Relaxed surfaces of HfSc2N3 (Immm)

Miller indices refer to the conventional cell with roughly a = 3.2 Å, b = 9.6 Å, c = 4.5 Å. A slab's termination, or an adsorbate's site, needn't be the most stable one. Unless it was free, the lattice is the bulk crystal's, which may come from another functional.

A (001) slab with HfNSc2 beyond the crystal's formula (Hf5N13Sc10), relaxed in r2SCAN:
28
Lattice="3.1863 0 0 0 9.5578 0 0 0 23.9883" pbc="T T F"
N 1.593 1.558 7.5
Sc 0 3.043 7.529
Sc 0 6.515 7.529
N 1.593 8 7.5
Hf 0 0 7.662
N 0 0 9.73
N 0 3.214 9.701
N 0 6.344 9.701
Sc 1.593 1.637 9.798
Hf 1.593 4.779 9.825
Sc 1.593 7.921 9.798
Hf 0 0 11.994
N 1.593 1.563 11.994
Sc 0 3.175 11.994
N 1.593 4.779 11.994
Sc 0 6.383 11.994
N 1.593 7.995 11.994
Sc 1.593 1.637 14.19
Hf 1.593 4.779 14.164
Sc 1.593 7.921 14.19
N 0 0 14.258
N 0 3.214 14.287
N 0 6.344 14.287
Hf 0 0 16.327
N 1.593 1.558 16.489
Sc 0 3.043 16.459
Sc 0 6.515 16.459
N 1.593 8 16.489

A (001) slab with HfNSc2 beyond the crystal's formula (Hf10N28Sc20), relaxed in r2SCAN:
58
Lattice="3.1863 0 0 0 19.1156 0 0 0 23.9883" pbc="T T F"
N 1.593 1.587 7.528
N 1.593 7.971 7.528
N 1.593 11.066 7.481
Sc 0 12.57 7.5
Sc 0 16.104 7.5
N 1.593 17.607 7.481
Sc 0 3.207 7.592
N 1.593 4.779 7.592
Sc 0 6.351 7.592
Hf 0 0.064 7.657
Hf 0 9.494 7.657
N 0 0.022 9.727
N 0 3.22 9.749
N 0 6.338 9.749
N 0 9.535 9.727
N 0 12.763 9.669
N 0 15.911 9.669
Sc 1.593 1.642 9.819
Hf 1.593 4.779 9.822
Sc 1.593 7.915 9.819
Sc 1.593 11.181 9.77
Hf 1.593 14.337 9.767
Sc 1.593 17.493 9.77
Sc 0 12.736 11.945
N 1.593 14.337 11.942
Sc 0 15.937 11.945
Hf 0 0 11.994
N 1.593 1.563 12.011
Sc 0 3.178 12.043
N 1.593 4.779 12.046
Sc 0 6.379 12.043
N 1.593 7.995 12.011
Hf 0 9.558 11.994
N 1.593 11.121 11.977
N 1.593 17.553 11.977
Sc 1.593 1.623 14.218
Hf 1.593 4.779 14.221
Sc 1.593 7.935 14.218
Sc 1.593 11.2 14.169
N 0 12.777 14.239
Hf 1.593 14.337 14.167
N 0 15.896 14.239
Sc 1.593 17.473 14.169
N 0 3.205 14.32
N 0 6.353 14.32
N 0 9.58 14.262
N 0 19.093 14.262
Hf 0 9.622 16.331
Hf 0 19.052 16.331
Sc 0 12.764 16.396
N 1.593 14.337 16.396
Sc 0 15.909 16.396
N 1.593 1.509 16.508
Sc 0 3.012 16.488
Sc 0 6.546 16.488
N 1.593 8.049 16.508
N 1.593 11.145 16.46
N 1.593 17.529 16.46
